Relaxed structures: Pnma YF3(010) on P42/mnm MgF2(110)

2 cells of YF3(010) on 3 of MgF2(110), with [100] along [1-10]; the film is strained by +4.6% and +1.8% in the plane and −1.7% along its normal. The learned potential PET-MAD placed the film on the substrate, for up to three pairs of terminations. DFT then relaxed up to 6 Å on each side of the interface, with the rest of the substrate held and the rest of the film rigid, and the same atoms of each slab alone.

The strained slab of Pnma YF3(010) alone (72 F and 24 Y atoms), relaxed in r2SCAN+rVV10:
96
Lattice="0 6.4861 0 -9.08 0 0 0 0 33.6" pbc="T T F"
F -7.725 1.087 7.164
F -3.185 1.083 7.162
F -6.918 4.331 7.165
F -2.381 4.324 7.161
F -5.6 1.879 8.306
F -1.068 1.883 8.308
F -9.046 5.12 8.304
F -4.495 5.13 8.311
Y -8.131 2.912 8.385
Y -3.584 2.907 8.385
Y -1.983 6.149 8.385
Y -6.515 6.156 8.385
F -7.812 1.028 9.695
F -3.271 1.026 9.696
F -6.834 4.271 9.695
F -2.294 4.267 9.696
F -9.061 3.125 10.477
F -4.522 3.124 10.476
F -5.583 6.368 10.476
F -1.044 6.366 10.475
Y -8.721 1.222 11.764
Y -4.181 1.222 11.765
F -6.647 2.284 11.778
F -2.106 2.283 11.777
Y -5.925 4.465 11.764
Y -1.385 4.465 11.765
F -8 5.526 11.777
F -3.459 5.526 11.775
F -9.026 3.154 13.021
F -4.486 3.154 13.021
F -5.62 6.399 13.018
F -1.08 6.399 13.018
F -7.893 1.022 13.866
F -3.353 1.022 13.866
F -6.755 4.269 13.865
F -2.215 4.269 13.865
F -5.753 1.913 15.121
F -1.213 1.913 15.121
Y -8.207 2.955 15.121
Y -3.667 2.955 15.121
F -8.895 5.155 15.12
F -4.355 5.155 15.12
Y -6.437 6.201 15.121
Y -1.897 6.201 15.121
F -7.892 1.023 16.377
F -3.352 1.023 16.377
F -6.756 4.268 16.379
F -2.216 4.268 16.379
F -9.023 3.156 17.225
F -4.483 3.156 17.225
F -5.622 6.4 17.224
F -1.082 6.4 17.224
Y -8.708 1.223 18.48
Y -4.168 1.223 18.48
F -6.626 2.267 18.479
F -2.086 2.267 18.479
Y -5.938 4.466 18.48
Y -1.397 4.466 18.48
F -8.022 5.509 18.48
F -3.482 5.509 18.48
F -9.026 3.154 19.738
F -4.486 3.154 19.738
F -5.62 6.399 19.736
F -1.08 6.399 19.736
F -7.893 1.022 20.584
F -3.353 1.022 20.584
F -6.755 4.269 20.583
F -2.215 4.269 20.583
F -5.734 1.901 21.83
F -1.194 1.901 21.83
Y -8.202 2.96 21.846
Y -3.662 2.96 21.846
F -8.91 5.146 21.829
F -4.37 5.146 21.829
Y -6.449 6.204 21.846
Y -1.909 6.204 21.846
F -7.86 1.057 23.129
F -3.32 1.057 23.129
F -6.785 4.298 23.128
F -2.245 4.298 23.128
F -4.561 3.156 23.924
F -0.021 3.156 23.924
F -5.545 6.398 23.924
F -1.005 6.398 23.924
Y -8.783 1.266 25.234
Y -4.242 1.266 25.234
Y -5.863 4.509 25.233
Y -1.323 4.509 25.233
F -6.768 2.298 25.311
F -2.228 2.298 25.311
F -7.876 5.544 25.31
F -3.336 5.544 25.31
F -4.651 3.092 26.469
F -0.111 3.092 26.469
F -5.454 6.334 26.467
F -0.914 6.334 26.467
